Relaxed structures: I4/mcm CsN3(112) on P-3m1 SnS2(0001)

2 cells of CsN3(112) on 10 of SnS2(0001), with [11-1] along [1-100]; the film is strained by +4.3% and −0.3% in the plane and +1.3% along its normal. The learned potential PET-MAD placed the film on the substrate, for up to three pairs of terminations. DFT then relaxed up to 6 Å on each side of the interface, with the rest of the substrate held and the rest of the film rigid, and the same atoms of each slab alone.

The interface (24 Cs, 72 N, 80 S and 40 Sn atoms), relaxed in r2SCAN+rVV10:
216
Lattice="0 6.3461 0 -18.3198 0 0 0 0 53.76" pbc="T T F"
S -16.486 1.06 7.337
S -12.822 1.06 7.337
S -9.158 1.06 7.337
S -5.494 1.06 7.337
S -1.83 1.06 7.337
S -18.318 4.234 7.337
S -14.654 4.234 7.337
S -10.99 4.234 7.337
S -7.326 4.234 7.337
S -3.662 4.234 7.337
Sn -18.318 0.003 8.801
Sn -14.654 0.003 8.801
Sn -10.99 0.003 8.801
Sn -7.326 0.003 8.801
Sn -3.662 0.003 8.801
Sn -16.486 3.176 8.801
Sn -12.822 3.176 8.801
Sn -9.158 3.176 8.801
Sn -5.494 3.176 8.801
Sn -1.83 3.176 8.801
S -14.656 2.118 10.264
S -10.992 2.118 10.264
S -7.328 2.118 10.264
S -3.664 2.118 10.264
S 0 2.118 10.264
S -16.488 5.291 10.264
S -12.824 5.291 10.264
S -9.16 5.291 10.264
S -5.496 5.291 10.264
S -1.832 5.291 10.264
S -16.488 1.058 13.262
S -12.824 1.058 13.262
S -9.16 1.058 13.262
S -5.496 1.058 13.262
S -1.832 1.058 13.262
S -14.656 4.231 13.262
S -10.992 4.231 13.262
S -7.328 4.231 13.262
S -3.664 4.231 13.262
S 0 4.231 13.262
Sn -14.656 0 14.725
Sn -10.992 0 14.725
Sn -7.328 0 14.725
Sn -3.664 0 14.725
Sn 0 0 14.725
Sn -16.488 3.173 14.725
Sn -12.824 3.173 14.725
Sn -9.16 3.173 14.725
Sn -5.496 3.173 14.725
Sn -1.832 3.173 14.725
S -14.656 2.115 16.189
S -10.992 2.115 16.189
S -7.328 2.115 16.189
S -3.664 2.115 16.189
S 0 2.115 16.189
S -16.488 5.288 16.189
S -12.824 5.288 16.189
S -9.16 5.288 16.189
S -5.496 5.288 16.189
S -1.832 5.288 16.189
S -16.488 1.058 19.19
S -12.824 1.058 19.19
S -9.16 1.058 19.19
S -5.496 1.058 19.19
S -1.832 1.058 19.19
S -14.656 4.231 19.19
S -10.992 4.231 19.19
S -7.328 4.231 19.19
S -3.664 4.231 19.19
S 0 4.231 19.19
Sn -14.656 0 20.654
Sn -10.992 0 20.654
Sn -7.328 0 20.654
Sn -3.664 0 20.654
Sn 0 0 20.654
Sn -16.488 3.173 20.654
Sn -12.824 3.173 20.654
Sn -9.16 3.173 20.654
Sn -5.496 3.173 20.654
Sn -1.832 3.173 20.654
S -14.656 2.115 22.117
S -10.992 2.115 22.117
S -7.328 2.115 22.117
S -3.664 2.115 22.117
S 0 2.115 22.117
S -16.488 5.288 22.117
S -12.824 5.288 22.117
S -9.16 5.288 22.117
S -5.496 5.288 22.117
S -1.832 5.288 22.117
S -12.825 1.072 25.147
S -9.159 1.068 25.139
S -5.497 1.068 25.143
S -16.495 1.062 25.155
S -1.827 1.064 25.156
S -14.653 4.219 25.159
S -10.993 4.237 25.16
S -7.33 4.235 25.157
S -3.665 4.218 25.16
S -0.001 4.22 25.165
Sn -14.658 0.001 26.602
Sn -10.99 0.015 26.605
Sn -7.33 0.012 26.604
Sn -3.664 0.001 26.603
Sn -16.488 3.171 26.626
Sn -12.818 3.175 26.631
Sn -9.162 3.179 26.621
Sn -5.503 3.173 26.622
Sn -1.833 3.169 26.631
Sn -0.002 6.342 26.626
S -14.654 2.117 28.089
S -10.987 2.118 28.087
S -7.331 2.12 28.084
S -3.673 2.112 28.089
S 0 2.111 28.105
S -16.485 5.29 28.083
S -12.834 5.304 28.079
S -9.161 5.302 28.089
S -5.49 5.298 28.077
S -1.833 5.289 28.083
N -12.524 3.319 30.918
N -5.855 3.452 31.061
N -13.609 3.733 31.112
N -4.719 3.766 31.089
N -3.584 4.09 31.11
Cs -11.54 0.255 31.308
Cs -6.819 0.315 31.282
Cs -2.309 0.726 31.257
Cs -15.992 0.761 31.26
N -14.693 4.16 31.305
N -18.304 5.045 31.315
N -9.191 2.275 31.528
N -9.174 3.446 31.625
N -18.308 3.902 31.574
N -9.16 4.615 31.775
N -18.312 2.756 31.866
N -4.599 1.297 33.443
N -13.786 1.287 33.482
Cs -11.479 3.418 34.006
Cs -2.345 3.522 34.042
N -4.554 0.339 34.131
Cs -6.924 3.491 34.102
Cs -16.045 3.585 34.148
N -13.699 0.328 34.163
N -10.35 0.342 34.244
N -17.157 0.431 34.18
N -9.174 0.362 34.217
N -7.996 0.385 34.195
N -1.193 0.391 34.223
N -0.016 0.411 34.199
N -13.613 5.713 34.836
N -4.519 5.725 34.811
N -9.392 3.777 36.235
N -0.232 3.777 36.235
N -12.597 2.46 36.974
N -3.437 2.46 36.974
Cs -15.951 6.323 37.017
Cs -6.792 6.323 37.017
N -18.169 3.086 37.107
N -13.59 3.079 37.11
N -9.009 3.086 37.107
N -4.43 3.079 37.11
N -14.584 3.698 37.242
N -5.424 3.698 37.242
Cs -11.226 6.192 37.21
Cs -2.066 6.192 37.21
N -17.785 2.396 37.98
N -8.626 2.396 37.98
N -13.972 0.159 39.286
N -4.812 0.159 39.286
N -17.177 5.188 40.025
N -8.017 5.188 40.025
Cs -11.371 2.704 40.068
Cs -2.212 2.704 40.068
N -18.17 5.807 40.161
N -13.589 5.814 40.158
N -9.01 5.807 40.161
N -4.429 5.814 40.158
N -10.004 0.08 40.293
N -0.844 0.08 40.293
Cs -15.806 2.574 40.261
Cs -6.646 2.574 40.261
N -13.206 5.123 41.031
N -4.046 5.123 41.031
N -18.117 3.218 42.495
N -8.957 3.218 42.495
N -12.262 2.353 43.143
N -3.102 2.353 43.143
N -14.609 2.224 43.169
N -5.449 2.224 43.169
N -18.059 2.302 43.225
N -13.435 2.287 43.165
N -8.899 2.302 43.225
N -4.275 2.287 43.165
Cs -15.722 5.426 43.159
Cs -6.562 5.426 43.159
Cs -11.12 5.556 43.269
Cs -1.96 5.556 43.269
N -17.997 1.381 43.96
N -8.838 1.381 43.96
N -13.452 0.039 45.529
N -4.292 0.039 45.529
N -13.472 5.232 45.771
N -4.312 5.232 45.771
N -13.495 4.08 45.98
N -4.335 4.08 45.98
N -16.992 4.965 46.006
N -7.832 4.965 46.006
Cs -15.772 1.986 46.149
Cs -6.612 1.986 46.149
Cs -11.151 2.094 46.125
Cs -1.991 2.094 46.125
N -18.139 5.175 46.169
N -8.979 5.175 46.169
N -10.127 5.376 46.331
N -0.967 5.376 46.331

The strained slab of I4/mcm CsN3(112) alone (24 Cs and 72 N atoms), relaxed in r2SCAN+rVV10:
96
Lattice="0 6.3461 0 -18.3198 0 0 0 0 28.8" pbc="T T F"
N -12.682 3.088 6.643
N -5.889 3.316 6.798
N -4.83 3.813 6.938
N -18.283 5.204 6.95
Cs -2.347 0.839 7.027
N -13.6 3.741 6.982
Cs -11.605 0.154 7.126
Cs -6.827 0.239 7.06
Cs -15.931 0.904 7.056
N -3.777 4.328 7.082
N -18.295 4.076 7.269
N -14.51 4.411 7.332
N -9.23 2.177 7.366
N -9.21 3.351 7.414
N -9.194 4.526 7.512
N -18.305 2.942 7.607
N -4.605 1.308 9.218
N -13.812 1.302 9.33
Cs -11.5 3.407 9.812
N -4.573 0.364 9.927
N -17.17 0.479 9.941
N -0.029 0.451 9.95
Cs -6.94 3.481 9.897
Cs -2.371 3.572 9.872
N -13.711 0.348 10.016
N -10.359 0.296 10.026
N -9.183 0.311 9.994
N -8.004 0.329 9.968
N -1.206 0.421 9.965
Cs -16.041 3.644 10.011
N -4.553 5.768 10.63
N -13.611 5.741 10.698
N -9.422 3.861 12.076
N -0.262 3.861 12.076
N -12.627 2.544 12.814
N -3.467 2.544 12.814
Cs -15.981 0.061 12.857
Cs -6.821 0.061 12.857
N -18.199 3.17 12.947
N -9.039 3.17 12.947
N -13.62 3.163 12.95
N -4.46 3.163 12.95
N -14.614 3.782 13.082
N -5.454 3.782 13.082
Cs -11.256 6.276 13.05
Cs -2.096 6.276 13.05
N -17.815 2.48 13.821
N -8.655 2.48 13.821
N -14.002 0.242 15.126
N -4.842 0.242 15.126
Cs -11.401 2.788 15.908
Cs -2.241 2.788 15.908
N -17.207 5.272 15.865
N -8.047 5.272 15.865
N -18.2 5.891 16.001
N -13.619 5.898 15.998
N -9.04 5.891 16.001
N -4.459 5.898 15.998
N -10.034 0.164 16.133
N -0.874 0.164 16.133
Cs -15.836 2.658 16.101
Cs -6.676 2.658 16.101
N -13.235 5.207 16.872
N -4.075 5.207 16.872
N -18.147 3.302 18.336
N -8.987 3.302 18.336
N -14.639 2.308 19.009
N -5.479 2.308 19.009
N -13.465 2.371 19.005
N -12.292 2.437 18.983
N -4.305 2.371 19.005
N -3.132 2.437 18.983
Cs -15.752 5.51 19
Cs -6.592 5.51 19
N -18.089 2.386 19.066
N -8.929 2.386 19.066
Cs -11.149 5.64 19.109
Cs -1.989 5.64 19.109
N -18.027 1.465 19.8
N -8.867 1.465 19.8
N -13.482 0.123 21.37
N -4.322 0.123 21.37
N -13.501 5.316 21.611
N -4.341 5.316 21.611
N -13.525 4.164 21.821
N -4.365 4.164 21.821
N -17.022 5.049 21.846
N -7.862 5.049 21.846
Cs -15.801 2.07 21.99
Cs -6.641 2.07 21.99
Cs -11.181 2.178 21.965
Cs -2.021 2.178 21.965
N -18.168 5.259 22.009
N -9.008 5.259 22.009
N -10.157 5.46 22.171
N -0.997 5.46 22.171
